Relaxed crystal structures

LiTiP2O7 (P21), relaxed in r2SCAN+U:
{"group": "P2_1", "cell": {"a": 4.91, "b": 8.228, "c": 7.006, "beta": 108.51}, "sites": [["Li", "2a", 0.1718, 0, 0.1651], ["Ti", "2a", 0.2078, 0.3576, 0.2272], ["P", "2a", 0.2178, 0.0681, 0.5816], ["P", "2a", 0.4063, 0.6786, 0.0295], ["O", "2a", 0.0397, 0.5259, 0.353], ["O", "2a", 0.1325, 0.1551, 0.3805], ["O", "2a", 0.1996, 0.8212, 0.9898], ["O", "2a", 0.2492, 0.5168, 0.0093], ["O", "2a", 0.3893, 0.182, 0.0948], ["O", "2a", 0.4033, 0.2003, 0.7396], ["O", "2a", 0.4008, 0.9202, 0.5806]]}

TiP2O7 (Pa-3), relaxed in r2SCAN+U:
{"group": "Pa-3", "cell": {"a": 8.145}, "sites": [["Ti", "4a", 0, 0, 0], ["P", "8c", 0.3883, 0.3883, 0.3883], ["O", "4b", 0.5, 0.5, 0.5], ["O", "24d", 0.4417, 0.213, 0.4142]]}

ZnTiO3 (R-3), relaxed in r2SCAN+U:
{"group": "R-3", "cell": {"a": 5.079, "c": 13.871}, "sites": [["Zn", "6c", 0, 0, 0.3609], ["Ti", "6c", 0, 0, 0.1464], ["O", "18f", 0.3163, 0.0201, 0.2457]]}

Cu2NiTiO4 (P2/c), relaxed in r2SCAN+U:
{"group": "P2/c", "cell": {"a": 6.009, "b": 6.024, "c": 5.179, "beta": 107.1}, "sites": [["Ni", "2e", 0, 0.1276, 0.25], ["Ti", "2e", 0, 0.6413, 0.25], ["Cu", "2f", 0.5, 0.8731, 0.25], ["Cu", "2f", 0.5, 0.3846, 0.25], ["O", "4g", 0.1834, 0.867, 0.1543], ["O", "4g", 0.1795, 0.3882, 0.1357]]}

LiTiO(PO4) (Pnma), relaxed in r2SCAN+U:
{"group": "Pnma", "cell": {"a": 7.361, "b": 6.391, "c": 7.258}, "sites": [["Li", "4b", 0, 0, 0.5], ["Ti", "4c", 0.3354, 0.75, 0.2794], ["P", "4c", 0.8739, 0.25, 0.1289], ["O", "4c", 0.1101, 0.75, 0.3445], ["O", "8d", 0.8714, 0.0566, 0.2537], ["O", "4c", 0.0492, 0.25, 0.0147], ["O", "4c", 0.7058, 0.25, 0.0018]]}

TiP2O7 (P21/c), relaxed in r2SCAN:
{"group": "P2_1/c", "cell": {"a": 5.064, "b": 12.518, "c": 9.52, "beta": 121.23}, "sites": [["Ti", "4e", 0.1199, 0.1498, 0.3426], ["P", "4e", 0.2903, 0.6918, 0.5635], ["P", "4e", 0.4021, 0.0225, 0.6952], ["O", "4e", 0.0392, 0.6812, 0.3851], ["O", "4e", 0.1647, 0.5284, 0.2254], ["O", "4e", 0.1849, 0.7416, 0.1585], ["O", "4e", 0.268, 0.1127, 0.5711], ["O", "4e", 0.3419, 0.5731, 0.6338], ["O", "4e", 0.4051, 0.2302, 0.9123], ["O", "4e", 0.431, 0.0592, 0.3477]]}

MnTi2O6 (P42/mnm), relaxed in r2SCAN+U:
{"group": "P4_2/mnm", "cell": {"a": 4.533, "c": 8.816}, "sites": [["Mn", "2a", 0, 0, 0], ["Ti", "4e", 0, 0, 0.333], ["O", "4f", 0.2991, 0.2991, 0], ["O", "8j", 0.3078, 0.3078, 0.3368]]}

MnTiO4 (Cmmm), relaxed in r2SCAN+U:
{"group": "Cmmm", "cell": {"a": 6.331, "b": 6.395, "c": 2.926}, "sites": [["Mn", "2a", 0, 0, 0], ["Ti", "2c", 0.5, 0, 0.5], ["O", "4g", 0.3, 0, 0], ["O", "4j", 0, 0.19, 0.5]]}

MnTi2O6 (Fddd), relaxed in r2SCAN+U:
{"group": "Fddd", "origin": 1, "cell": {"a": 5.331, "b": 15.991, "c": 9.317}, "sites": [["Mn", "8a", 0, 0, 0], ["Ti", "16f", 0, 0.3338, 0], ["O", "16g", 0, 0, 0.2033], ["O", "32h", 0.0012, 0.3323, 0.212]]}

MnTi2O6 (Pbcn), relaxed in r2SCAN+U:
{"group": "Pbcn", "cell": {"a": 13.385, "b": 5.43, "c": 4.895}, "sites": [["Mn", "4c", 0, 0.1449, 0.25], ["Ti", "8d", 0.3358, 0.1644, 0.2305], ["O", "8d", 0.0868, 0.3785, 0.4072], ["O", "8d", 0.4251, 0.3886, 0.4221], ["O", "8d", 0.7588, 0.3825, 0.4296]]}

MnTi2O6 (Pnnm), relaxed in r2SCAN+U:
{"group": "Pnnm", "cell": {"a": 13.602, "b": 4.533, "c": 2.94}, "sites": [["Mn", "2a", 0, 0, 0], ["Ti", "4g", 0.3361, -0.0012, 0], ["O", "4g", 0.0984, 0.2955, 0], ["O", "4g", 0.437, 0.3097, 0], ["O", "4g", 0.7702, 0.3099, 0]]}
